Relaxed structures from a DFT study of SiCl3F adsorbed on Ni-terminated δ-Ni2Si(100) (axes b < a < c)

They can include metastable forms and reference structures, such as a clean host or a free molecule. Learned potentials proposed many of the starting structures, and made any amorphous part.

A slab (Cl3FNi48Si25), relaxed in rev-vdW-DF2 with the first 32 atoms held:
77
Lattice="10.2355 0 0 -0.551 10.2207 0 0 0 25" pbc="T T F"
Ni 0.311 1.679 6
Ni 7.85 4.234 6
Ni 5.154 6.789 6
Ni 2.457 9.344 6
Ni 4.737 0.949 6.646
Ni 2.041 3.504 6.646
Ni 9.58 6.059 6.646
Ni 6.883 8.614 6.646
Si 9.008 0.055 6.872
Si 6.311 2.61 6.872
Si 3.615 5.165 6.872
Si 0.918 7.72 6.872
Si 2.542 1.332 7.232
Si -0.155 3.887 7.232
Si 7.384 6.443 7.232
Si 4.687 8.998 7.232
Ni 8.507 2.226 7.459
Ni 5.81 4.782 7.459
Ni 3.114 7.337 7.459
Ni 0.417 9.892 7.459
Ni 6.777 0.401 8.104
Ni 4.081 2.956 8.104
Ni 1.384 5.511 8.104
Ni 8.923 8.067 8.104
Ni 0.762 2.154 8.508
Ni 8.3 4.709 8.508
Ni 5.604 7.264 8.508
Ni 2.907 9.819 8.508
Ni 9.268 0.329 9.154
Ni 6.571 2.884 9.154
Ni 3.874 5.439 9.154
Ni 1.178 7.994 9.154
Si 4.996 1.222 9.306
Si 2.296 3.783 9.339
Si 9.839 6.333 9.346
Si 7.148 8.884 9.339
Si 8.732 2.461 9.786
Si 6.032 5.019 9.786
Si 3.339 7.573 9.789
Si 0.641 10.13 9.789
Ni 2.775 1.582 9.901
Ni 0.077 4.135 9.928
Ni 7.618 6.688 9.928
Ni 4.924 9.244 9.901
Ni 1.8 5.955 10.537
Ni 9.344 8.506 10.537
Ni 7.197 0.821 10.577
Ni 4.478 3.398 10.577
Ni 0.356 1.723 11.041
Ni 7.892 4.278 11.039
Ni 5.196 6.836 11.041
Ni 2.487 9.376 11.051
Ni 4.712 0.922 11.525
Ni 2.026 3.479 11.573
Ni 9.563 6.042 11.577
Ni 6.859 8.598 11.573
Si 6.256 2.551 12.13
Si 2.532 1.312 12.213
Ni 8.495 2.204 12.21
Ni 5.789 4.768 12.209
Ni 3.092 7.3 12.223
Si 4.667 8.987 12.213
Ni 0.381 9.869 12.223
Si -0.163 3.876 12.259
Si 3.546 5.083 12.273
Si 7.373 6.434 12.259
Si 0.856 7.655 12.287
Si 8.378 10.203 12.273
Ni 1.349 5.475 12.899
Ni 8.888 8.03 12.899
Ni 6.716 0.39 12.956
Ni 4.072 2.895 12.956
Cl 6.658 0.518 15.297
Cl 4.203 2.844 15.296
Cl 2.877 9.789 15.4
Si 4.757 0.971 15.958
F 4.843 1.061 17.54

A slab (Cl3FNi48Si25), relaxed in rev-vdW-DF2 with the first 32 atoms held:
77
Lattice="10.2355 0 0 -0.551 10.2207 0 0 0 25" pbc="T T F"
Ni 0.311 1.679 6
Ni 7.85 4.234 6
Ni 5.154 6.789 6
Ni 2.457 9.344 6
Ni 4.737 0.949 6.646
Ni 2.041 3.504 6.646
Ni 9.58 6.059 6.646
Ni 6.883 8.614 6.646
Si 9.008 0.055 6.872
Si 6.311 2.61 6.872
Si 3.615 5.165 6.872
Si 0.918 7.72 6.872
Si 2.542 1.332 7.232
Si -0.155 3.887 7.232
Si 7.384 6.443 7.232
Si 4.687 8.998 7.232
Ni 8.507 2.226 7.459
Ni 5.81 4.782 7.459
Ni 3.114 7.337 7.459
Ni 0.417 9.892 7.459
Ni 6.777 0.401 8.104
Ni 4.081 2.956 8.104
Ni 1.384 5.511 8.104
Ni 8.923 8.067 8.104
Ni 0.762 2.154 8.508
Ni 8.3 4.709 8.508
Ni 5.604 7.264 8.508
Ni 2.907 9.819 8.508
Ni 9.268 0.329 9.154
Ni 6.571 2.884 9.154
Ni 3.874 5.439 9.154
Ni 1.178 7.994 9.154
Si 4.992 1.228 9.34
Si 2.3 3.778 9.348
Si 9.844 6.328 9.34
Si 7.141 8.887 9.305
Si 8.729 2.466 9.783
Si 6.035 5.019 9.79
Si 3.338 7.574 9.79
Si 0.644 10.127 9.783
Ni 2.775 1.58 9.931
Ni 0.08 4.133 9.931
Ni 7.62 6.688 9.903
Ni 4.92 9.247 9.903
Ni 4.497 3.401 10.538
Ni 1.806 5.951 10.538
Ni 7.173 0.842 10.575
Ni 9.342 8.486 10.575
Ni 0.353 1.723 11.038
Ni 7.891 4.285 11.039
Ni 2.506 9.387 11.039
Ni 5.185 6.822 11.053
Ni 6.856 8.586 11.523
Ni 4.725 0.924 11.575
Ni 2.024 3.486 11.58
Ni 9.556 6.045 11.575
Si 8.403 10.218 12.109
Ni 8.484 2.216 12.2
Ni 5.788 4.748 12.225
Si 7.366 6.433 12.218
Ni 3.082 7.313 12.225
Si 4.679 8.979 12.219
Ni 0.408 9.869 12.2
Si 2.535 1.32 12.26
Si 6.243 2.531 12.267
Si -0.167 3.88 12.26
Si 3.551 5.098 12.288
Si 0.843 7.648 12.267
Ni 4.047 2.919 12.9
Ni 1.348 5.476 12.9
Ni 6.773 0.345 12.953
Ni 8.867 8.059 12.953
Cl 6.791 0.174 15.297
Cl 8.694 8.068 15.297
Cl 10.018 1.121 15.566
Si 8.117 9.916 16.005
F 7.974 9.765 17.578

A slab (Cl3FNi48Si25), relaxed in rev-vdW-DF2 with the first 32 atoms held:
77
Lattice="10.2355 0 0 -0.551 10.2207 0 0 0 25" pbc="T T F"
Ni 0.311 1.679 6
Ni 7.85 4.234 6
Ni 5.154 6.789 6
Ni 2.457 9.344 6
Ni 4.737 0.949 6.646
Ni 2.041 3.504 6.646
Ni 9.58 6.059 6.646
Ni 6.883 8.614 6.646
Si 9.008 0.055 6.872
Si 6.311 2.61 6.872
Si 3.615 5.165 6.872
Si 0.918 7.72 6.872
Si 2.542 1.332 7.232
Si -0.155 3.887 7.232
Si 7.384 6.443 7.232
Si 4.687 8.998 7.232
Ni 8.507 2.226 7.459
Ni 5.81 4.782 7.459
Ni 3.114 7.337 7.459
Ni 0.417 9.892 7.459
Ni 6.777 0.401 8.104
Ni 4.081 2.956 8.104
Ni 1.384 5.511 8.104
Ni 8.923 8.067 8.104
Ni 0.762 2.154 8.508
Ni 8.3 4.709 8.508
Ni 5.604 7.264 8.508
Ni 2.907 9.819 8.508
Ni 9.268 0.329 9.154
Ni 6.571 2.884 9.154
Ni 3.874 5.439 9.154
Ni 1.178 7.994 9.154
Si 5 1.22 9.345
Si 2.303 3.776 9.323
Si 9.836 6.338 9.336
Si 7.142 8.889 9.347
Si 8.73 2.463 9.791
Si 6.037 5.019 9.786
Si 3.335 7.571 9.789
Si 0.643 10.129 9.788
Ni 2.778 1.578 9.916
Ni 0.079 4.136 9.903
Ni 7.616 6.69 9.926
Ni 4.92 9.242 9.928
Ni 7.194 0.841 10.539
Ni 4.503 3.389 10.545
Ni 9.337 8.511 10.536
Ni 1.787 5.944 10.582
Ni 0.345 1.713 11.047
Ni 7.889 4.276 11.046
Ni 5.194 6.828 11.042
Ni 2.495 9.388 11.041
Ni 2.013 3.477 11.547
Ni 4.717 0.927 11.577
Ni 9.56 6.033 11.566
Ni 6.862 8.593 11.577
Si 2.522 1.313 12.236
Ni 8.475 2.198 12.219
Si -0.169 3.869 12.215
Ni 5.787 4.751 12.216
Si 3.55 5.098 12.19
Ni 3.092 7.318 12.209
Ni 0.39 9.857 12.22
Si 6.239 2.534 12.296
Si 7.37 6.424 12.255
Si 0.849 7.641 12.256
Si 4.674 8.984 12.259
Si 8.389 10.204 12.288
Ni 6.741 0.36 12.907
Ni 4.032 2.925 12.9
Ni 8.886 8.024 12.895
Ni 1.359 5.46 12.966
Cl 1.38 5.499 15.313
Cl 0.61 2.228 15.49
F 3.367 3.301 15.476
Si 1.924 3.649 16.055
Cl 2.074 3.79 18.07

A slab (Cl3FNi48Si25), relaxed in rev-vdW-DF2 with the first 32 atoms held:
77
Lattice="10.2355 0 0 -0.551 10.2207 0 0 0 25" pbc="T T F"
Ni 0.311 1.679 6
Ni 7.85 4.234 6
Ni 5.154 6.789 6
Ni 2.457 9.344 6
Ni 4.737 0.949 6.646
Ni 2.041 3.504 6.646
Ni 9.58 6.059 6.646
Ni 6.883 8.614 6.646
Si 9.008 0.055 6.872
Si 6.311 2.61 6.872
Si 3.615 5.165 6.872
Si 0.918 7.72 6.872
Si 2.542 1.332 7.232
Si -0.155 3.887 7.232
Si 7.384 6.443 7.232
Si 4.687 8.998 7.232
Ni 8.507 2.226 7.459
Ni 5.81 4.782 7.459
Ni 3.114 7.337 7.459
Ni 0.417 9.892 7.459
Ni 6.777 0.401 8.104
Ni 4.081 2.956 8.104
Ni 1.384 5.511 8.104
Ni 8.923 8.067 8.104
Ni 0.762 2.154 8.508
Ni 8.3 4.709 8.508
Ni 5.604 7.264 8.508
Ni 2.907 9.819 8.508
Ni 9.268 0.329 9.154
Ni 6.571 2.884 9.154
Ni 3.874 5.439 9.154
Ni 1.178 7.994 9.154
Si 4.997 1.223 9.347
Si 2.306 3.774 9.339
Si 9.839 6.333 9.307
Si 7.138 8.893 9.339
Si 8.732 2.463 9.789
Si 6.034 5.019 9.789
Si 3.339 7.571 9.785
Si 0.639 10.13 9.785
Ni 2.776 1.577 9.929
Ni 0.081 4.133 9.902
Ni 7.617 6.692 9.902
Ni 4.92 9.245 9.929
Ni 7.194 0.846 10.537
Ni 4.502 3.396 10.537
Ni 1.803 5.932 10.576
Ni 9.32 8.508 10.576
Ni 0.351 1.725 11.042
Ni 5.197 6.831 11.042
Ni 2.498 9.387 11.039
Ni 7.88 4.266 11.052
Ni 9.553 6.031 11.526
Ni 4.719 0.929 11.577
Ni 2.015 3.487 11.571
Ni 6.867 8.588 11.571
Si 0.862 7.661 12.129
Ni 8.482 2.191 12.225
Si -0.177 3.874 12.214
Ni 5.776 4.756 12.225
Si 7.372 6.42 12.214
Ni 3.1 7.314 12.209
Ni 0.395 9.877 12.209
Si 2.528 1.321 12.259
Si 6.246 2.541 12.288
Si 3.537 5.091 12.27
Si 4.678 8.984 12.259
Si 8.388 10.194 12.269
Ni 6.741 0.361 12.897
Ni 4.043 2.918 12.897
Ni 1.323 5.497 12.952
Ni 8.912 8.006 12.952
F 8.573 5.01 15.277
Cl 1.25 5.613 15.289
Cl 9.033 7.948 15.29
Si 9.572 6.059 15.907
Cl 9.476 5.957 17.927

A slab (Cl3FNi48Si25), relaxed in rev-vdW-DF2 with the first 32 atoms held:
77
Lattice="10.2355 0 0 -0.551 10.2207 0 0 0 25" pbc="T T F"
Ni 0.311 1.679 6
Ni 7.85 4.234 6
Ni 5.154 6.789 6
Ni 2.457 9.344 6
Ni 4.737 0.949 6.646
Ni 2.041 3.504 6.646
Ni 9.58 6.059 6.646
Ni 6.883 8.614 6.646
Si 9.008 0.055 6.872
Si 6.311 2.61 6.872
Si 3.615 5.165 6.872
Si 0.918 7.72 6.872
Si 2.542 1.332 7.232
Si -0.155 3.887 7.232
Si 7.384 6.443 7.232
Si 4.687 8.998 7.232
Ni 8.507 2.226 7.459
Ni 5.81 4.782 7.459
Ni 3.114 7.337 7.459
Ni 0.417 9.892 7.459
Ni 6.777 0.401 8.104
Ni 4.081 2.956 8.104
Ni 1.384 5.511 8.104
Ni 8.923 8.067 8.104
Ni 0.762 2.154 8.508
Ni 8.3 4.709 8.508
Ni 5.604 7.264 8.508
Ni 2.907 9.819 8.508
Ni 9.268 0.329 9.154
Ni 6.571 2.884 9.154
Ni 3.874 5.439 9.154
Ni 1.178 7.994 9.154
Si 4.999 1.22 9.346
Si 2.301 3.775 9.321
Si 9.835 6.337 9.337
Si 7.142 8.889 9.348
Si 8.731 2.463 9.791
Si 6.04 5.02 9.783
Si 3.335 7.574 9.786
Si 0.642 10.13 9.788
Ni 2.777 1.577 9.919
Ni 0.079 4.135 9.906
Ni 7.617 6.691 9.929
Ni 4.921 9.243 9.929
Ni 7.196 0.843 10.54
Ni 4.504 3.388 10.542
Ni 9.338 8.512 10.536
Ni 1.786 5.946 10.579
Ni 0.345 1.713 11.049
Ni 7.893 4.275 11.043
Ni 5.194 6.83 11.04
Ni 2.496 9.394 11.04
Ni 2.011 3.476 11.545
Ni 4.716 0.931 11.58
Ni 9.562 6.033 11.569
Ni 6.862 8.593 11.579
Si 2.522 1.319 12.248
Ni 8.477 2.199 12.221
Si -0.167 3.87 12.223
Ni 5.79 4.751 12.207
Si 3.552 5.101 12.156
Ni 3.091 7.324 12.203
Si 0.849 7.644 12.249
Ni 0.391 9.86 12.22
Si 6.24 2.535 12.294
Si 7.371 6.424 12.259
Si 4.675 8.988 12.259
Si 8.389 10.205 12.287
Ni 6.741 0.361 12.908
Ni 4.031 2.933 12.897
Ni 8.887 8.025 12.895
Ni 1.365 5.465 12.962
Cl 1.261 5.402 15.313
F 3.609 3.6 15.518
Cl 4.446 6.439 15.653
Si 3.12 4.992 16.117
Cl 2.91 4.777 18.119
